Relaxed point defects in CdZn3Se4 (P-43m)

Each is one defect in a periodic cell, named by the atoms that it adds and removes. Nearby atoms may have rearranged, and its site needn't be the most stable one. Unless it was free, the lattice is the bulk crystal's, which may come from another functional.

One interstitial Cl atom (Cd6ClSe24Zn18, charge -1), relaxed in r2SCAN:
49
Lattice="-5.783 -5.783 5.783 -5.783 5.783 5.783 -5.783 0 -11.566" pbc="T T T"
Se -10.042 -1.532 -7.285
Se -7.358 1.505 -7.3
Cd -11.547 -0.049 -5.758
Cd -5.748 0.045 -5.839
Zn -8.704 2.842 -5.766
Zn -8.651 -2.907 -5.705
Se -10.11 1.527 -4.264
Se -10.3 -4.227 -4.245
Se -7.315 -1.27 -4.246
Zn -5.859 -2.918 -2.912
Zn -11.694 -2.845 -2.863
Zn -2.907 -0.017 -2.882
Zn -8.705 0.106 -2.85
Zn -5.802 2.838 -2.873
Zn -11.593 2.944 -2.936
Se -13.069 1.513 -1.681
Se -15.823 -1.494 -1.509
Se -10.024 -1.55 -1.542
Se -4.288 -1.533 -1.521
Se -10.03 4.275 -1.529
Se -7.283 1.522 -1.446
Se -7.332 -4.229 -1.273
Cd -11.501 -0.054 -0.052
Cd -5.78 -0.036 0.007
Cd -0.049 -0.004 -0.047
Zn -8.621 2.937 0.027
Zn -8.702 -2.846 0.127
Cl -13.008 1.429 1.437
Se -13.07 -1.691 1.5
Se -1.556 -1.476 1.485
Se -9.878 1.518 1.516
Se -4.299 1.521 1.511
Se -10.063 -4.282 1.552
Se -7.278 -1.482 1.582
Se -7.262 4.282 1.572
Zn -5.792 -2.891 2.919
Zn -8.618 0.045 2.941
Zn -2.927 -0.001 2.881
Zn -14.445 0.077 2.873
Zn -5.776 2.888 2.941
Se -7.34 -4.26 4.254
Se -10.07 -1.494 4.253
Se -7.263 1.525 4.35
Zn -8.723 -2.887 5.757
Cd -11.552 -0.022 5.82
Zn -8.697 2.904 5.794
Se -7.368 -1.503 7.261
Se -10.087 1.543 7.294
Zn -8.699 0.034 8.617

One interstitial Cl atom (Cd6ClSe24Zn18, charge +1), relaxed in r2SCAN:
49
Lattice="-5.783 -5.783 5.783 -5.783 5.783 5.783 -5.783 0 -11.566" pbc="T T T"
Se -7.381 1.567 -7.301
Zn -8.892 2.88 -5.933
Zn -8.743 -2.817 -5.809
Cd -5.9 0.114 -5.735
Se -10.178 -4.146 -4.303
Se -13.072 -1.411 -4.266
Se -7.387 -1.448 -4.274
Se -10.158 1.573 -4.309
Zn -11.665 2.998 -2.973
Zn -11.686 -2.85 -2.903
Zn -5.866 -2.808 -2.915
Zn -8.907 -0.076 -2.942
Zn -2.743 -0.052 -2.945
Se -7.322 2.981 -2.918
Se -7.309 -4.274 -1.612
Se -4.247 -1.481 -1.626
Se -13.175 1.642 -1.611
Se -10.171 -1.579 -1.474
Se -10.207 4.355 -1.515
Se -7.643 1.281 -1.29
Cd -11.508 0.235 -0.228
Zn -8.573 -2.85 -0.089
Cd -5.627 0.024 -0.054
Zn -8.899 2.961 0.055
Cl -13.603 -0.885 0.906
Se -9.818 -4.371 1.365
Se -7.254 -1.432 1.408
Se -1.565 -1.424 1.424
Se -4.219 1.581 1.44
Se -7.284 4.232 1.374
Se -10.173 1.523 1.565
Zn -5.777 -2.85 2.8
Zn -8.554 0.116 2.803
Zn -5.778 2.922 2.771
Zn -10.789 -2.853 2.864
Zn -2.929 0.031 2.851
Zn -14.687 0.144 2.931
Se -7.258 -4.234 4.189
Se -4.312 -1.466 4.209
Se -7.258 1.615 4.2
Se -9.758 -1.356 4.34
Cd -5.782 -5.738 5.728
Cd -11.584 -0.017 5.661
Cd -5.825 0.043 5.707
Zn -8.687 2.935 5.713
Zn -8.51 -2.878 5.796
Se -10.097 1.557 7.175
Zn -8.739 0.083 8.595
Se -10.139 -1.444 9.917

One interstitial Cl atom (Cd6ClSe24Zn18, charge +3), relaxed in r2SCAN:
49
Lattice="-5.783 -5.783 5.783 -5.783 5.783 5.783 -5.783 0 -11.566" pbc="T T T"
Zn -8.679 -0.027 -8.667
Se -7.383 1.55 -7.325
Zn -8.743 -2.867 -5.78
Cd -5.881 0.068 -5.811
Zn -8.728 2.933 -5.821
Cd -11.509 -0.121 -5.698
Se -10.143 -4.195 -4.297
Se -7.458 -1.381 -4.319
Se -10.154 1.598 -4.325
Zn -8.888 0.026 -2.955
Zn -11.679 -2.881 -2.919
Zn -6.067 -2.683 -2.879
Zn -2.948 0.034 -2.93
Zn -6.096 2.739 -2.931
Zn -11.636 2.938 -2.932
Se -4.327 -1.544 -1.618
Se -13.163 1.615 -1.562
Se -10.181 4.391 -1.589
Se -7.403 -4.201 -1.534
Se -10.205 -1.461 -1.529
Se -15.818 -1.383 -1.518
Se -7.549 1.428 -1.471
Cd -5.686 0.144 -0.207
Zn -8.752 3.102 -0.17
Zn -8.936 -2.941 -0.131
Cd -11.821 -0.028 -0.111
Cl -10.537 1.94 1.184
Se -1.564 -1.497 1.436
Se -10.155 -4.224 1.535
Se -7.204 -1.551 1.484
Se -13.177 -1.469 1.541
Se -7.406 4.251 1.515
Se -4.33 1.439 1.573
Se -8.016 0.787 2.342
Zn -14.588 0.078 2.832
Zn -5.63 3.094 2.81
Zn -5.704 -2.991 3.017
Zn -9.064 -1.218 3.045
Se -7.375 -4.252 4.249
Se -4.289 -1.504 4.251
Se -7.104 1.681 4.316
Se -10.513 -1.907 4.606
Cd -5.825 -5.735 5.768
Cd -11.759 0.096 5.811
Zn -8.847 2.99 5.823
Zn -8.684 -3.025 5.912
Se -10.128 1.509 7.237
Se -7.395 -1.484 7.269
Zn -8.689 0.08 8.644

One interstitial Cl atom (Cd6ClSe24Zn18, atomic moments summing to 0.7 μB), loosely relaxed in r2SCAN:
49
Lattice="-5.783 -5.783 5.783 -5.783 5.783 5.783 -5.783 0 -11.566" pbc="T T T"
Se -7.334 1.552 -7.284
Zn -8.694 -2.901 -5.817
Zn -8.752 2.855 -5.77
Cd -5.876 0.05 -5.737
Se -7.351 -1.514 -4.279
Se -10.162 1.452 -4.302
Se -10.076 -4.24 -4.234
Se -7.561 3.669 -3.63
Zn -11.528 3.115 -3.113
Zn -11.604 -2.878 -2.897
Zn -5.837 -2.868 -2.91
Zn -8.706 -0.004 -2.904
Zn -2.871 -0.027 -2.893
Zn -5.566 2.749 -2.719
Se -13.104 1.835 -1.819
Se -7.316 -4.269 -1.532
Se -10.061 -1.533 -1.516
Se -4.285 -1.525 -1.545
Se -7.317 1.413 -1.411
Se -10.17 4.298 -1.434
Cd -11.266 0.497 -0.484
Zn -8.675 -2.897 0.003
Cd -5.757 -0.083 0.049
Zn -8.7 2.911 0.003
Cl -13.516 -0.374 0.177
Se -1.549 -1.358 1.368
Se -10.016 -4.313 1.506
Se -7.324 -1.537 1.528
Se -10.069 1.537 1.539
Se -4.292 1.502 1.507
Se -7.304 4.281 1.474
Zn -5.836 2.878 2.841
Zn -5.787 -2.895 2.887
Zn -8.685 -0.013 2.883
Zn -2.906 0.017 2.896
Zn -14.509 -0.038 2.967
Se -7.317 -4.245 4.25
Se -7.339 1.522 4.242
Se -4.348 4.23 4.192
Se -10 -1.496 4.338
Se -4.302 -1.494 4.257
Cd -5.712 -5.702 5.696
Cd -5.878 -0.036 5.74
Zn -8.659 -2.909 5.83
Cd -11.581 0.024 5.766
Zn -8.688 2.905 5.769
Se -7.332 -1.5 7.327
Se -10.077 1.534 7.268
Zn -8.697 0.038 8.688

One interstitial Cl atom (Cd6ClSe24Zn18, charge +2, atomic moments summing to 0.7 μB), relaxed in r2SCAN:
49
Lattice="-5.783 -5.783 5.783 -5.783 5.783 5.783 -5.783 0 -11.566" pbc="T T T"
Se -7.362 1.573 -7.324
Zn -8.912 2.892 -6.015
Zn -8.73 -2.811 -5.855
Cd -5.881 0.088 -5.796
Se -10.177 -4.124 -4.353
Se -7.359 -1.454 -4.308
Se -10.11 1.582 -4.322
Zn -8.942 -0.153 -3.004
Zn -11.651 2.988 -2.984
Zn -11.691 -2.843 -2.94
Zn -5.863 -2.796 -2.908
Zn -2.76 -0.022 -2.93
Se -7.386 2.802 -2.784
Se -7.312 -4.255 -1.607
Se -4.24 -1.48 -1.632
Se -13.15 1.632 -1.614
Se -10.134 4.352 -1.56
Se -10.181 -1.583 -1.484
Se -7.67 1.159 -1.187
Cd -11.528 0.212 -0.211
Zn -8.582 -2.833 -0.085
Cd -5.553 -0.035 0.025
Zn -8.926 3.009 0.129
Cl -13.537 -0.995 1.011
Se -9.862 -4.355 1.355
Se -7.272 -1.433 1.423
Se -1.55 -1.432 1.418
Se -4.208 1.615 1.445
Se -7.285 4.262 1.39
Se -10.18 1.519 1.569
Zn -5.786 -2.84 2.816
Zn -2.909 0.043 2.825
Zn -8.554 0.121 2.812
Zn -5.783 2.928 2.782
Zn -10.814 -2.888 2.902
Zn -14.702 0.237 2.895
Se -7.275 -4.213 4.192
Se -4.294 -1.448 4.185
Se -7.257 1.617 4.203
Se -9.832 -1.331 4.323
Cd -5.805 -5.732 5.716
Cd -11.59 0.045 5.708
Cd -5.804 0.044 5.687
Zn -8.682 2.935 5.708
Zn -8.535 -2.841 5.769
Se -10.092 1.589 7.19
Se -7.29 -1.393 7.274
Zn -8.724 0.104 8.575
Se -10.138 -1.405 9.901
